Relaxed structures from a DFT study of an adlayer of SiH on Ir(211)

They can include metastable forms and reference structures, such as a clean host or a free molecule. Learned potentials proposed many of the starting structures, and made any amorphous part.

A slab (H12Ir72Si12), relaxed in rev-vdW-DF2 with the first 36 atoms held:
96
Lattice="10.5678 0 0 -2.1136 10.3543 0 0 0 25" pbc="T T F"
Ir 9.511 0.863 6
Ir 7.397 2.589 6
Ir 5.284 4.314 6
Ir 3.17 6.04 6
Ir 1.057 7.766 6
Ir -1.057 9.492 6
Ir 3.523 0 6.788
Ir 1.409 1.726 6.788
Ir -0.705 3.451 6.788
Ir 7.75 5.177 6.788
Ir 5.636 6.903 6.788
Ir 3.523 8.629 6.788
Ir 5.988 0.863 7.575
Ir 3.875 2.589 7.575
Ir 1.761 4.314 7.575
Ir -0.352 6.04 7.575
Ir 8.102 7.766 7.575
Ir 5.988 9.492 7.575
Ir 0 0 8.363
Ir 8.454 1.726 8.363
Ir 6.341 3.451 8.363
Ir 4.227 5.177 8.363
Ir 2.114 6.903 8.363
Ir 0 8.629 8.363
Ir 2.466 0.863 9.151
Ir 0.352 2.589 9.151
Ir 8.806 4.314 9.151
Ir 6.693 6.04 9.151
Ir 4.579 7.766 9.151
Ir 2.466 9.492 9.151
Ir 7.045 0 9.938
Ir 4.932 1.726 9.938
Ir 2.818 3.451 9.938
Ir 0.705 5.177 9.938
Ir -1.409 6.903 9.938
Ir 7.045 8.629 9.938
Ir 9.505 0.859 10.679
Ir 7.389 2.578 10.687
Ir 5.282 4.308 10.68
Ir 3.168 6.032 10.667
Ir 1.052 7.76 10.658
Ir -1.064 9.488 10.667
Ir 3.529 0.001 11.511
Ir 1.418 1.722 11.509
Ir 9.857 3.443 11.513
Ir 7.743 5.169 11.513
Ir 5.631 6.911 11.509
Ir 3.522 8.635 11.511
Ir 5.983 0.856 12.261
Ir 3.87 2.578 12.265
Ir 1.766 4.305 12.265
Ir -0.349 6.044 12.273
Ir 8.092 7.769 12.264
Ir 5.979 9.485 12.265
Ir 10.551 0.014 13.043
Ir 4.244 5.163 13.044
Ir 2.117 6.893 12.98
Ir -0.01 8.629 12.981
Ir 8.458 1.771 13.141
Ir 6.385 3.464 13.141
Ir 0.31 2.535 13.95
Ir 8.852 4.369 13.881
Ir 6.651 5.988 13.948
Ir 2.358 0.735 13.977
Ir 4.476 7.634 13.978
Ir 2.33 9.325 14.02
Ir 4.913 1.729 14.7
Ir 2.877 3.535 14.732
Ir 0.821 5.33 14.737
Ir -1.283 7.046 14.736
Ir 7.114 8.703 14.732
Ir 4.938 10.337 14.7
Si 9.403 0.769 15.147
Si 7.181 2.324 15.146
Si 5.213 4.189 15.146
Si 3.135 5.958 15.208
Si -1.131 9.44 15.207
Si 1.011 7.711 15.274
H 8.635 4.102 15.54
Si 0.904 3.373 16.047
Si 7.35 6.737 16.046
Si 3.002 1.6 16.055
Si 5.195 8.44 16.055
Si 3.036 10.19 16.069
Si -0.969 5.285 16.368
H 7.555 2.782 16.514
H 9.572 1.122 16.594
H 5.525 4.428 16.593
H 3.4 6.161 16.677
H -0.982 9.739 16.676
H 1.189 7.935 16.755
H 0.63 2.918 17.446
H 6.961 6.373 17.444
H 2.683 1.183 17.455
H 4.848 8.045 17.456
H 2.732 9.817 17.486

A slab (H14Ir72Si14), relaxed in rev-vdW-DF2 with the first 36 atoms held:
100
Lattice="10.5678 0 0 -2.1136 10.3543 0 0 0 25" pbc="T T F"
Ir 9.511 0.863 6
Ir 7.397 2.589 6
Ir 5.284 4.314 6
Ir 3.17 6.04 6
Ir 1.057 7.766 6
Ir -1.057 9.492 6
Ir 3.523 0 6.788
Ir 1.409 1.726 6.788
Ir -0.705 3.451 6.788
Ir 7.75 5.177 6.788
Ir 5.636 6.903 6.788
Ir 3.523 8.629 6.788
Ir 5.988 0.863 7.575
Ir 3.875 2.589 7.575
Ir 1.761 4.314 7.575
Ir -0.352 6.04 7.575
Ir 8.102 7.766 7.575
Ir 5.988 9.492 7.575
Ir 0 0 8.363
Ir 8.454 1.726 8.363
Ir 6.341 3.451 8.363
Ir 4.227 5.177 8.363
Ir 2.114 6.903 8.363
Ir 0 8.629 8.363
Ir 2.466 0.863 9.151
Ir 0.352 2.589 9.151
Ir 8.806 4.314 9.151
Ir 6.693 6.04 9.151
Ir 4.579 7.766 9.151
Ir 2.466 9.492 9.151
Ir 7.045 0 9.938
Ir 4.932 1.726 9.938
Ir 2.818 3.451 9.938
Ir 0.705 5.177 9.938
Ir -1.409 6.903 9.938
Ir 7.045 8.629 9.938
Ir 9.509 0.86 10.675
Ir 7.39 2.585 10.665
Ir 5.282 4.306 10.665
Ir 3.168 6.037 10.675
Ir 1.049 7.762 10.665
Ir -1.058 9.483 10.665
Ir 3.528 0.006 11.509
Ir 1.413 1.725 11.518
Ir -0.706 3.456 11.518
Ir 7.755 5.184 11.509
Ir 5.641 6.902 11.518
Ir 3.521 8.633 11.518
Ir 5.993 0.864 12.264
Ir 3.875 2.593 12.263
Ir 1.756 4.308 12.269
Ir -0.348 6.041 12.263
Ir 8.102 7.77 12.263
Ir 5.983 9.485 12.269
Ir 0.019 0 13.027
Ir 8.45 1.744 13.025
Ir 6.36 3.476 13.036
Ir 4.246 5.177 13.025
Ir 2.11 6.922 13.027
Ir 0.021 8.654 13.038
Ir 0.291 2.515 14.007
Ir 4.519 7.691 14.008
Ir 2.365 0.754 14.152
Ir 8.716 4.19 14.154
Ir 6.589 5.927 14.155
Ir 2.379 9.371 14.151
Ir 4.957 1.758 14.581
Ir -1.385 6.932 14.58
Ir 7.081 0.099 14.783
Ir 2.908 3.506 14.783
Ir 0.737 5.272 14.778
Ir 7.132 8.679 14.778
Si 9.399 0.724 15.02
Si 3.056 5.902 15.021
Si 7.219 2.434 15.185
Si 5.168 4.109 15.186
Si 0.877 7.609 15.18
Si -1.174 9.284 15.18
Si 3.814 0.355 15.972
Si 1.501 1.995 16.039
Si -0.46 3.593 16.04
Si 8.04 5.532 15.973
Si 5.726 7.171 16.04
Si 3.767 8.773 16.039
H 9.64 1.006 16.485
H 3.286 6.194 16.485
H 1.024 7.922 16.645
H -0.899 9.492 16.645
H 7.365 2.744 16.652
Si 1.714 4.259 16.709
H 5.442 4.314 16.652
Si 5.943 9.434 16.709
H 1.339 1.174 17.285
H 9.335 3.266 17.285
H 5.56 6.348 17.285
H 2.996 8.448 17.285
H 7.737 5.162 17.392
H 1.396 10.338 17.389
H 2.192 4.848 17.998
H 6.426 10.02 17.998

A slab (H14Ir72Si14), relaxed in rev-vdW-DF2 with the first 36 atoms held:
100
Lattice="10.5678 0 0 -2.1136 10.3543 0 0 0 25" pbc="T T F"
Ir 9.511 0.863 6
Ir 7.397 2.589 6
Ir 5.284 4.314 6
Ir 3.17 6.04 6
Ir 1.057 7.766 6
Ir -1.057 9.492 6
Ir 3.523 0 6.788
Ir 1.409 1.726 6.788
Ir -0.705 3.451 6.788
Ir 7.75 5.177 6.788
Ir 5.636 6.903 6.788
Ir 3.523 8.629 6.788
Ir 5.988 0.863 7.575
Ir 3.875 2.589 7.575
Ir 1.761 4.314 7.575
Ir -0.352 6.04 7.575
Ir 8.102 7.766 7.575
Ir 5.988 9.492 7.575
Ir 0 0 8.363
Ir 8.454 1.726 8.363
Ir 6.341 3.451 8.363
Ir 4.227 5.177 8.363
Ir 2.114 6.903 8.363
Ir 0 8.629 8.363
Ir 2.466 0.863 9.151
Ir 0.352 2.589 9.151
Ir 8.806 4.314 9.151
Ir 6.693 6.04 9.151
Ir 4.579 7.766 9.151
Ir 2.466 9.492 9.151
Ir 7.045 0 9.938
Ir 4.932 1.726 9.938
Ir 2.818 3.451 9.938
Ir 0.705 5.177 9.938
Ir -1.409 6.903 9.938
Ir 7.045 8.629 9.938
Ir 9.505 0.858 10.671
Ir 7.391 2.581 10.661
Ir 5.28 4.307 10.672
Ir 3.164 6.04 10.666
Ir 1.052 7.76 10.665
Ir -1.056 9.486 10.666
Ir 3.528 0.004 11.512
Ir 1.411 1.725 11.515
Ir -0.705 3.454 11.52
Ir 7.753 5.177 11.519
Ir 5.635 6.904 11.514
Ir 3.526 8.635 11.511
Ir -0.345 6.048 12.244
Ir 5.987 0.861 12.287
Ir 3.868 2.581 12.276
Ir 1.765 4.314 12.258
Ir 8.101 7.769 12.258
Ir 5.983 9.483 12.276
Ir 0.009 0.005 13.02
Ir 8.454 1.731 13.014
Ir 6.346 3.452 13.015
Ir 4.231 5.189 13.023
Ir 2.131 6.94 13.045
Ir 0.033 8.652 13.044
Ir 2.377 0.756 14.061
Ir 0.298 2.51 14.071
Ir 6.628 5.974 14.071
Ir 4.497 7.662 14.055
Ir 2.411 9.424 14.119
Ir 8.674 4.152 14.172
Ir 0.715 5.205 14.58
Ir -1.384 6.921 14.581
Ir 7.104 0.111 14.771
Ir 5.027 1.806 14.772
Ir 2.864 3.546 14.777
Ir 7.133 8.697 14.78
Si 9.43 0.759 15.053
Si 5.197 4.214 15.052
Si 2.963 5.87 15.137
Si 0.88 7.548 15.126
Si -1.178 9.256 15.143
Si 7.274 2.441 15.274
Si 3.642 0.259 16.024
Si 1.661 1.877 16.033
Si -0.391 3.772 15.963
Si 8.002 5.549 15.963
Si 5.735 7.182 16.031
Si 3.754 8.794 16.022
H 9.62 1.048 16.522
H 5.437 4.463 16.52
H 3.137 6.214 16.59
H 1.109 7.826 16.582
H -0.875 9.486 16.598
Si 3.831 2.526 16.713
Si 5.935 9.438 16.714
H 7.475 2.687 16.751
H 0.87 1.544 17.262
H 5.567 6.342 17.26
H 3.001 8.462 17.273
H 1.358 9.809 17.275
H 9.856 3.36 17.368
H 7.662 5.154 17.368
H 4.321 3.118 17.996
H 6.412 10.037 17.999

A slab (H14Ir72Si14), relaxed in rev-vdW-DF2 with the first 36 atoms held:
100
Lattice="10.5678 0 0 -2.1136 10.3543 0 0 0 25" pbc="T T F"
Ir 9.511 0.863 6
Ir 7.397 2.589 6
Ir 5.284 4.314 6
Ir 3.17 6.04 6
Ir 1.057 7.766 6
Ir -1.057 9.492 6
Ir 3.523 0 6.788
Ir 1.409 1.726 6.788
Ir -0.705 3.451 6.788
Ir 7.75 5.177 6.788
Ir 5.636 6.903 6.788
Ir 3.523 8.629 6.788
Ir 5.988 0.863 7.575
Ir 3.875 2.589 7.575
Ir 1.761 4.314 7.575
Ir -0.352 6.04 7.575
Ir 8.102 7.766 7.575
Ir 5.988 9.492 7.575
Ir 0 0 8.363
Ir 8.454 1.726 8.363
Ir 6.341 3.451 8.363
Ir 4.227 5.177 8.363
Ir 2.114 6.903 8.363
Ir 0 8.629 8.363
Ir 2.466 0.863 9.151
Ir 0.352 2.589 9.151
Ir 8.806 4.314 9.151
Ir 6.693 6.04 9.151
Ir 4.579 7.766 9.151
Ir 2.466 9.492 9.151
Ir 7.045 0 9.938
Ir 4.932 1.726 9.938
Ir 2.818 3.451 9.938
Ir 0.705 5.177 9.938
Ir -1.409 6.903 9.938
Ir 7.045 8.629 9.938
Ir 9.508 0.853 10.674
Ir 7.389 2.584 10.675
Ir 5.276 4.312 10.666
Ir 3.17 6.04 10.669
Ir 1.056 7.766 10.669
Ir -1.057 9.484 10.666
Ir 3.527 0.007 11.518
Ir 1.41 1.722 11.521
Ir -0.705 3.45 11.517
Ir 7.746 5.177 11.52
Ir 5.641 6.909 11.518
Ir 3.529 8.638 11.527
Ir 1.767 4.323 12.244
Ir -0.344 6.048 12.244
Ir 5.979 0.854 12.278
Ir 3.884 2.586 12.26
Ir 8.098 7.774 12.261
Ir 5.98 9.482 12.278
Ir 0.006 0.003 13.039
Ir 8.445 1.715 13.023
Ir 6.344 3.461 13.046
Ir 4.251 5.207 13.043
Ir 2.14 6.932 13.032
Ir 0.023 8.653 13.033
Ir 0.276 2.501 14.078
Ir 8.74 4.226 14.078
Ir 6.595 5.933 14.149
Ir 4.492 7.689 14.098
Ir 2.394 9.372 14.125
Ir 2.37 0.729 14.159
Ir 2.846 3.468 14.571
Ir 0.74 5.222 14.604
Ir -1.387 6.944 14.574
Ir 4.959 1.773 14.729
Ir 7.098 8.677 14.735
Ir 7.19 0.178 14.964
Si 9.493 0.761 15.116
Si 7.298 2.551 15.112
Si 2.99 5.806 15.119
Si 0.874 7.543 15.136
Si 5.095 4.125 15.155
Si -1.198 9.272 15.173
Si 1.699 2.079 15.966
Si -0.423 3.796 15.959
Si 8.041 5.541 15.962
Si 3.72 0.109 16.067
Si 5.7 7.12 16.051
Si 3.675 8.805 16.157
H 9.854 0.913 16.575
H 7.362 2.946 16.568
H 5.29 4.39 16.621
H 3.278 6.016 16.575
H 1.014 7.844 16.599
H -0.987 9.506 16.644
Si 5.8 0.845 16.788
Si 6.013 9.302 16.786
H 3.012 7.992 17.23
H 9.754 3.323 17.331
H 5.539 6.293 17.292
H 0.828 10.148 17.308
H 1.349 1.706 17.375
H 7.742 5.124 17.371
H 6.284 1.54 18.023
H 6.586 9.909 18.029

A slab (H14Ir72Si14), relaxed in rev-vdW-DF2 with the first 36 atoms held:
100
Lattice="10.5678 0 0 -2.1136 10.3543 0 0 0 25" pbc="T T F"
Ir 9.511 0.863 6
Ir 7.397 2.589 6
Ir 5.284 4.314 6
Ir 3.17 6.04 6
Ir 1.057 7.766 6
Ir -1.057 9.492 6
Ir 3.523 0 6.788
Ir 1.409 1.726 6.788
Ir -0.705 3.451 6.788
Ir 7.75 5.177 6.788
Ir 5.636 6.903 6.788
Ir 3.523 8.629 6.788
Ir 5.988 0.863 7.575
Ir 3.875 2.589 7.575
Ir 1.761 4.314 7.575
Ir -0.352 6.04 7.575
Ir 8.102 7.766 7.575
Ir 5.988 9.492 7.575
Ir 0 0 8.363
Ir 8.454 1.726 8.363
Ir 6.341 3.451 8.363
Ir 4.227 5.177 8.363
Ir 2.114 6.903 8.363
Ir 0 8.629 8.363
Ir 2.466 0.863 9.151
Ir 0.352 2.589 9.151
Ir 8.806 4.314 9.151
Ir 6.693 6.04 9.151
Ir 4.579 7.766 9.151
Ir 2.466 9.492 9.151
Ir 7.045 0 9.938
Ir 4.932 1.726 9.938
Ir 2.818 3.451 9.938
Ir 0.705 5.177 9.938
Ir -1.409 6.903 9.938
Ir 7.045 8.629 9.938
Ir 9.503 0.851 10.66
Ir 7.388 2.582 10.658
Ir 5.276 4.31 10.675
Ir 3.164 6.035 10.666
Ir 1.048 7.765 10.677
Ir -1.05 9.488 10.657
Ir 3.516 0.004 11.526
Ir 1.416 1.715 11.516
Ir -0.697 3.457 11.488
Ir 7.75 5.181 11.501
Ir 5.638 6.902 11.505
Ir 3.509 8.624 11.528
Ir 1.766 4.306 12.246
Ir 5.971 0.868 12.279
Ir 3.867 2.583 12.287
Ir -0.356 6.032 12.287
Ir 8.103 7.761 12.281
Ir 5.972 9.483 12.274
Ir 8.456 1.757 13.014
Ir 6.349 3.478 13.024
Ir 0 8.639 13.007
Ir 8.436 10.343 12.956
Ir 4.258 5.221 13.059
Ir 2.124 6.924 13.086
Ir 0.303 2.545 13.89
Ir 8.749 4.24 13.936
Ir 4.537 7.723 14.003
Ir 6.711 6.026 14.091
Ir 2.38 9.481 14.129
Ir 2.199 0.627 14.313
Ir 0.695 5.131 14.643
Ir 7.109 0.093 14.721
Ir 2.846 3.459 14.684
Ir 5.044 1.815 14.811
Ir -1.304 7.004 14.782
Ir 7.221 8.771 14.798
Si 9.478 0.827 15.016
Si 5.191 4.226 15.04
Si 2.956 5.786 15.097
Si 0.976 7.631 15.082
Si 7.328 2.458 15.155
Si -1.175 9.283 15.513
Si 1.387 2.193 15.99
Si 8.064 5.168 15.998
Si 5.813 7.193 15.986
Si 3.782 8.784 15.992
Si 3.638 0.291 16.132
H 9.617 1.171 16.475
H 5.268 4.601 16.488
H 3.25 6.125 16.526
H 1.298 7.763 16.544
H 7.683 2.667 16.604
Si -0.369 5.628 16.642
Si 3.741 2.534 16.721
Si 5.953 9.471 16.686
H -0.994 9.477 17
H 7.157 4.84 17.147
H 5.657 6.4 17.248
H 3.065 8.402 17.248
H 0.69 2.166 17.309
H 1.433 9.778 17.347
H 4.253 3.304 17.901
H 0.163 6.325 17.869
H 6.421 10.102 17.96

A slab (H16Ir72Si16), relaxed in rev-vdW-DF2 with the first 36 atoms held:
104
Lattice="10.5678 0 0 -2.1136 10.3543 0 0 0 25" pbc="T T F"
Ir 9.511 0.863 6
Ir 7.397 2.589 6
Ir 5.284 4.314 6
Ir 3.17 6.04 6
Ir 1.057 7.766 6
Ir -1.057 9.492 6
Ir 3.523 0 6.788
Ir 1.409 1.726 6.788
Ir -0.705 3.451 6.788
Ir 7.75 5.177 6.788
Ir 5.636 6.903 6.788
Ir 3.523 8.629 6.788
Ir 5.988 0.863 7.575
Ir 3.875 2.589 7.575
Ir 1.761 4.314 7.575
Ir -0.352 6.04 7.575
Ir 8.102 7.766 7.575
Ir 5.988 9.492 7.575
Ir 0 0 8.363
Ir 8.454 1.726 8.363
Ir 6.341 3.451 8.363
Ir 4.227 5.177 8.363
Ir 2.114 6.903 8.363
Ir 0 8.629 8.363
Ir 2.466 0.863 9.151
Ir 0.352 2.589 9.151
Ir 8.806 4.314 9.151
Ir 6.693 6.04 9.151
Ir 4.579 7.766 9.151
Ir 2.466 9.492 9.151
Ir 7.045 0 9.938
Ir 4.932 1.726 9.938
Ir 2.818 3.451 9.938
Ir 0.705 5.177 9.938
Ir -1.409 6.903 9.938
Ir 7.045 8.629 9.938
Ir 9.509 0.856 10.666
Ir 7.394 2.584 10.654
Ir 5.277 4.306 10.657
Ir 3.166 6.036 10.654
Ir 1.05 7.762 10.666
Ir -1.063 9.484 10.664
Ir 3.525 0.001 11.518
Ir 1.41 1.728 11.518
Ir 9.859 3.454 11.518
Ir 7.75 5.176 11.521
Ir 5.635 6.903 11.521
Ir 3.526 8.625 11.518
Ir 5.977 0.864 12.272
Ir 3.865 2.577 12.277
Ir 1.765 4.303 12.272
Ir -0.358 6.038 12.267
Ir 8.101 7.765 12.275
Ir 5.987 9.485 12.267
Ir 0.043 0.025 13.043
Ir 8.472 1.733 13.015
Ir 6.342 3.464 12.989
Ir 4.239 5.181 12.989
Ir 2.117 6.921 13.014
Ir 0.016 8.676 13.043
Ir 0.341 2.539 14.102
Ir 8.693 4.173 14.092
Ir 6.622 5.953 14.106
Ir 4.464 7.626 14.092
Ir 2.42 9.469 14.102
Ir 2.411 0.795 14.21
Ir 7.067 0.067 14.703
Ir 5.036 1.853 14.709
Ir 2.921 3.579 14.709
Ir 0.766 5.213 14.704
Ir -1.375 6.963 14.737
Ir 7.098 8.675 14.738
Si 9.401 0.739 15.002
Si 0.957 7.633 15.002
Si 5.199 4.21 15.114
Si 7.289 2.407 15.152
Si 3.014 5.897 15.153
Si -1.207 9.307 15.152
Si -0.565 3.71 16.043
Si 7.984 5.339 16.034
Si 5.749 7.166 16.034
Si 3.748 8.817 16.043
Si 3.641 0.086 16.12
Si 1.469 1.856 16.12
H 9.459 1.085 16.461
H 1.282 7.761 16.462
H 7.534 2.617 16.626
H 5.383 4.438 16.602
H 3.172 6.179 16.626
H -1.053 9.49 16.625
Si -0.382 5.971 16.681
Si 5.926 9.45 16.681
H 0.697 1.03 17.11
Si 4.747 1.852 17.105
Si 2.977 3.294 17.106
H 0.874 9.518 17.111
H 9.871 2.876 17.288
H 7.234 5.001 17.284
H 5.567 6.364 17.285
H 2.956 8.52 17.288
H 0.137 6.579 17.946
H 6.417 10.08 17.946
H 5.869 1.692 18.087
H 2.596 4.365 18.085

A slab (H16Ir72Si16), relaxed in rev-vdW-DF2 with the first 36 atoms held:
104
Lattice="10.5678 0 0 -2.1136 10.3543 0 0 0 25" pbc="T T F"
Ir 9.511 0.863 6
Ir 7.397 2.589 6
Ir 5.284 4.314 6
Ir 3.17 6.04 6
Ir 1.057 7.766 6
Ir -1.057 9.492 6
Ir 3.523 0 6.788
Ir 1.409 1.726 6.788
Ir -0.705 3.451 6.788
Ir 7.75 5.177 6.788
Ir 5.636 6.903 6.788
Ir 3.523 8.629 6.788
Ir 5.988 0.863 7.575
Ir 3.875 2.589 7.575
Ir 1.761 4.314 7.575
Ir -0.352 6.04 7.575
Ir 8.102 7.766 7.575
Ir 5.988 9.492 7.575
Ir 0 0 8.363
Ir 8.454 1.726 8.363
Ir 6.341 3.451 8.363
Ir 4.227 5.177 8.363
Ir 2.114 6.903 8.363
Ir 0 8.629 8.363
Ir 2.466 0.863 9.151
Ir 0.352 2.589 9.151
Ir 8.806 4.314 9.151
Ir 6.693 6.04 9.151
Ir 4.579 7.766 9.151
Ir 2.466 9.492 9.151
Ir 7.045 0 9.938
Ir 4.932 1.726 9.938
Ir 2.818 3.451 9.938
Ir 0.705 5.177 9.938
Ir -1.409 6.903 9.938
Ir 7.045 8.629 9.938
Ir 3.161 6.043 10.635
Ir 9.509 0.854 10.671
Ir 7.4 2.576 10.652
Ir 5.282 4.302 10.662
Ir 1.054 7.759 10.664
Ir -1.067 9.478 10.667
Ir 3.529 0.002 11.512
Ir 1.41 1.728 11.508
Ir -0.705 3.453 11.515
Ir 7.751 5.169 11.522
Ir 5.633 6.909 11.513
Ir 3.532 8.626 11.515
Ir 5.986 0.864 12.267
Ir 3.863 2.582 12.277
Ir 1.762 4.316 12.283
Ir -0.359 6.04 12.271
Ir 8.087 7.76 12.28
Ir 5.987 9.487 12.28
Ir 4.234 5.177 12.947
Ir 8.468 1.736 13.024
Ir 6.33 3.426 13.006
Ir 2.115 6.911 12.979
Ir 0.043 0.032 13.052
Ir 0.012 8.668 13.057
Ir 2.45 0.875 14.037
Ir 2.442 9.462 14.033
Ir 0.362 2.581 14.079
Ir 8.706 4.18 14.082
Ir 6.617 5.963 14.126
Ir 4.433 7.59 14.132
Ir 7.069 0.066 14.704
Ir 2.937 3.627 14.728
Ir -1.396 6.913 14.691
Ir 0.835 5.302 14.792
Ir 7.122 8.681 14.806
Si 9.424 0.735 15.008
Si 5.214 4.265 14.976
Si 0.968 7.682 15.016
Ir 5.119 1.94 15.094
Si -1.181 9.27 15.104
Si 7.386 2.421 15.206
Si 3.07 5.923 15.29
Si 3.717 0.266 15.894
Si 1.519 1.811 16.038
Si -0.499 3.731 16.026
Si 7.991 5.285 16.038
Si 3.751 8.838 16.034
Si 5.745 7.172 16.07
H 9.475 1.111 16.454
H 1.106 8.007 16.481
H -0.749 9.422 16.524
H 7.822 2.538 16.647
Si -0.42 6.006 16.696
Si 5.922 9.47 16.704
H 3.217 6.188 16.772
H 0.719 0.927 16.954
Si 2.877 3.283 17.162
H -0.525 2.907 17.284
H 7.215 4.914 17.26
H 5.606 6.359 17.318
H 2.932 8.596 17.265
H 1.226 10.138 17.258
Si 4.975 2.347 17.459
H 5.955 3.357 17.983
H 2.189 4.295 18.038
H 0.028 6.652 17.969
H 6.37 10.133 17.969
H 5.073 1.187 18.412

A slab (H16Ir72Si16), relaxed in rev-vdW-DF2 with the first 36 atoms held:
104
Lattice="10.5678 0 0 -2.1136 10.3543 0 0 0 25" pbc="T T F"
Ir 9.511 0.863 6
Ir 7.397 2.589 6
Ir 5.284 4.314 6
Ir 3.17 6.04 6
Ir 1.057 7.766 6
Ir -1.057 9.492 6
Ir 3.523 0 6.788
Ir 1.409 1.726 6.788
Ir -0.705 3.451 6.788
Ir 7.75 5.177 6.788
Ir 5.636 6.903 6.788
Ir 3.523 8.629 6.788
Ir 5.988 0.863 7.575
Ir 3.875 2.589 7.575
Ir 1.761 4.314 7.575
Ir -0.352 6.04 7.575
Ir 8.102 7.766 7.575
Ir 5.988 9.492 7.575
Ir 0 0 8.363
Ir 8.454 1.726 8.363
Ir 6.341 3.451 8.363
Ir 4.227 5.177 8.363
Ir 2.114 6.903 8.363
Ir 0 8.629 8.363
Ir 2.466 0.863 9.151
Ir 0.352 2.589 9.151
Ir 8.806 4.314 9.151
Ir 6.693 6.04 9.151
Ir 4.579 7.766 9.151
Ir 2.466 9.492 9.151
Ir 7.045 0 9.938
Ir 4.932 1.726 9.938
Ir 2.818 3.451 9.938
Ir 0.705 5.177 9.938
Ir -1.409 6.903 9.938
Ir 7.045 8.629 9.938
Ir 9.509 0.86 10.665
Ir 7.394 2.582 10.657
Ir 5.28 4.301 10.661
Ir 3.163 6.032 10.661
Ir 1.045 7.759 10.661
Ir -1.062 9.487 10.657
Ir 3.521 0 11.513
Ir 1.415 1.729 11.53
Ir -0.702 3.458 11.529
Ir 7.751 5.175 11.513
Ir 5.636 6.899 11.506
Ir 3.519 8.628 11.506
Ir 5.99 0.864 12.27
Ir 3.869 2.581 12.268
Ir 1.753 4.303 12.27
Ir -0.359 6.033 12.268
Ir 8.103 7.768 12.27
Ir 5.986 9.488 12.263
Ir 0.015 0.02 13.009
Ir 8.471 1.745 13.011
Ir 6.358 3.47 13.026
Ir 4.235 5.181 13.014
Ir 2.115 6.91 13.014
Ir 0.014 8.648 13.024
Ir 4.516 7.688 14.007
Ir 2.349 0.751 14.128
Ir 0.31 2.536 14.121
Ir 8.724 4.182 14.122
Ir 6.653 5.998 14.064
Ir 2.43 9.442 14.065
Ir 7.097 0.111 14.746
Ir 4.977 1.776 14.693
Ir -1.367 6.96 14.693
Ir 7.147 8.706 14.751
Ir 2.917 3.58 14.871
Ir 0.812 5.302 14.875
Si 9.427 0.761 15.03
Si 5.228 4.216 15.043
Si 0.973 7.692 15.044
Si 3.108 5.962 15.083
Si 7.24 2.435 15.163
Si -1.174 9.308 15.171
Si 3.647 0.225 16.015
Si 7.946 5.342 16.013
Si 5.76 7.189 15.993
Si 3.778 8.803 15.994
Si 1.554 1.874 16.163
Si -0.588 3.623 16.157
H 9.585 0.966 16.509
H 5.493 4.416 16.51
H 1.114 7.992 16.513
H 7.344 2.721 16.636
H 3.328 6.225 16.551
H -0.914 9.462 16.644
Si 3.884 2.424 16.739
Si -0.518 6.018 16.741
Si 5.953 9.451 16.685
Si 1.652 4.178 16.835
H 0.879 1.082 17.241
H 9.34 2.81 17.24
H 5.55 6.355 17.22
H 3.003 8.428 17.22
H 7.184 5.029 17.262
H 1.387 9.774 17.267
H 4.477 3.06 17.959
H 2.256 4.917 17.992
H -0.013 6.727 17.96
H 6.417 10.023 17.987

A slab (H16Ir72Si16), relaxed in rev-vdW-DF2 with the first 36 atoms held:
104
Lattice="10.5678 0 0 -2.1136 10.3543 0 0 0 25" pbc="T T F"
Ir 9.511 0.863 6
Ir 7.397 2.589 6
Ir 5.284 4.314 6
Ir 3.17 6.04 6
Ir 1.057 7.766 6
Ir -1.057 9.492 6
Ir 3.523 0 6.788
Ir 1.409 1.726 6.788
Ir -0.705 3.451 6.788
Ir 7.75 5.177 6.788
Ir 5.636 6.903 6.788
Ir 3.523 8.629 6.788
Ir 5.988 0.863 7.575
Ir 3.875 2.589 7.575
Ir 1.761 4.314 7.575
Ir -0.352 6.04 7.575
Ir 8.102 7.766 7.575
Ir 5.988 9.492 7.575
Ir 0 0 8.363
Ir 8.454 1.726 8.363
Ir 6.341 3.451 8.363
Ir 4.227 5.177 8.363
Ir 2.114 6.903 8.363
Ir 0 8.629 8.363
Ir 2.466 0.863 9.151
Ir 0.352 2.589 9.151
Ir 8.806 4.314 9.151
Ir 6.693 6.04 9.151
Ir 4.579 7.766 9.151
Ir 2.466 9.492 9.151
Ir 7.045 0 9.938
Ir 4.932 1.726 9.938
Ir 2.818 3.451 9.938
Ir 0.705 5.177 9.938
Ir -1.409 6.903 9.938
Ir 7.045 8.629 9.938
Ir 9.511 0.855 10.665
Ir 7.39 2.587 10.665
Ir 5.275 4.303 10.656
Ir 3.17 6.032 10.665
Ir 1.049 7.764 10.665
Ir -1.066 9.48 10.656
Ir 3.52 0.002 11.516
Ir 1.411 1.724 11.516
Ir -0.702 3.454 11.514
Ir 7.747 5.179 11.516
Ir 5.638 6.901 11.516
Ir 3.525 8.631 11.514
Ir 5.985 0.856 12.266
Ir 3.875 2.589 12.275
Ir 1.755 4.31 12.266
Ir -0.355 6.034 12.266
Ir 8.102 7.766 12.275
Ir 5.983 9.487 12.266
Ir 0.02 0.015 13.032
Ir 8.462 1.736 13.002
Ir 6.351 3.474 13.032
Ir 4.247 5.192 13.032
Ir 2.121 6.912 13.002
Ir 0.01 8.651 13.032
Ir 2.381 0.76 14.141
Ir 0.284 2.542 14.056
Ir 8.774 4.238 14.056
Ir 6.608 5.937 14.141
Ir 4.511 7.72 14.056
Ir 2.433 9.415 14.056
Ir 4.958 1.781 14.699
Ir 2.867 3.488 14.699
Ir -1.383 6.959 14.7
Ir 7.095 8.666 14.699
Ir 7.195 0.183 14.925
Ir 0.854 5.36 14.925
Si 9.489 0.757 15.06
Si 7.297 2.546 15.061
Si 3.149 5.934 15.06
Si 0.957 7.722 15.061
Si 5.136 4.133 15.15
Si -1.204 9.311 15.15
Si 3.732 0.132 16.018
Si 1.497 1.958 16.017
Si 7.959 5.31 16.018
Si 5.725 7.135 16.017
Si -0.541 3.652 16.135
Si 3.686 8.83 16.135
H 9.874 0.832 16.514
H 7.294 2.937 16.515
H 3.535 6.008 16.513
H 0.955 8.113 16.515
H 5.327 4.369 16.624
H -1.014 9.547 16.624
Si 5.82 0.854 16.755
Si 1.788 4.148 16.755
Si -0.521 6.031 16.755
Si 6.015 9.325 16.754
H 9.317 2.781 17.137
H 2.977 7.957 17.137
H 1.342 1.162 17.276
H 7.208 4.998 17.276
H 5.569 6.34 17.277
H 0.866 10.174 17.275
H 6.305 1.537 17.997
H 2.359 4.759 17.997
H -0.036 6.714 17.997
H 6.586 9.937 17.997
